Relaxed point defects in Zr2S3Se (Imm2)

Each is one defect in a periodic cell, named by the atoms that it adds and removes. Nearby atoms may have rearranged, and its site needn't be the most stable one. Unless it was free, the lattice is the bulk crystal's, which may come from another functional.

One interstitial Ag atom (AgS24Se8Zr16), relaxed in r2SCAN+rVV10 with the lattice free:
49
Lattice="7.4027 7.4821 0 7.4027 -7.4821 0 -7.4027 0 -10.5211" pbc="T T T"
Zr -1.872 -3.778 -9.184
Zr 1.837 -3.778 -9.184
S -3.707 -1.982 -9.209
S 3.672 -1.982 -9.209
S -3.731 1.909 -9.209
S 3.695 1.909 -9.209
S -0.018 -5.568 -9.13
S -0.018 -1.988 -9.13
S -0.018 1.936 -9.092
Zr -1.883 3.704 -9.113
Zr 1.848 3.704 -9.113
S -0.018 5.472 -9.092
Zr -0.018 -1.858 -6.607
Zr 7.385 1.785 -6.607
Se 1.871 -3.778 -6.489
Se 5.468 -3.778 -6.456
Zr 7.385 -1.877 -6.532
S -1.816 -0.024 -6.501
S 1.781 -0.024 -6.501
S 5.586 -0.05 -6.501
S 9.184 -0.05 -6.501
Zr -0.018 1.804 -6.532
Se 1.9 3.704 -6.456
Se 5.497 3.704 -6.489
S -0.018 -1.757 -4.016
S 7.385 -1.843 -3.964
S 7.385 1.684 -4.016
S -0.018 1.77 -3.964
Zr 5.508 -0.091 -3.945
Zr 9.262 -0.091 -3.945
Zr -1.895 0.017 -3.945
Zr 1.86 0.017 -3.945
S 3.659 -5.726 -3.824
S 3.659 -1.83 -3.824
S 3.709 1.756 -3.824
S 3.709 5.652 -3.824
Ag 7.385 3.704 -2.637
S 5.493 -3.778 -1.225
S 9.277 -3.778 -1.225
Zr 3.736 -1.911 -1.249
Zr 11.035 -1.911 -1.249
Se 1.763 -0.062 -1.24
Se 13.007 -0.062 -1.24
Se 5.604 -0.011 -1.24
Se 9.166 -0.011 -1.24
Zr 3.632 1.837 -1.249
Zr 11.138 1.837 -1.249
S 5.409 3.704 -1.176
S 9.361 3.704 -1.176
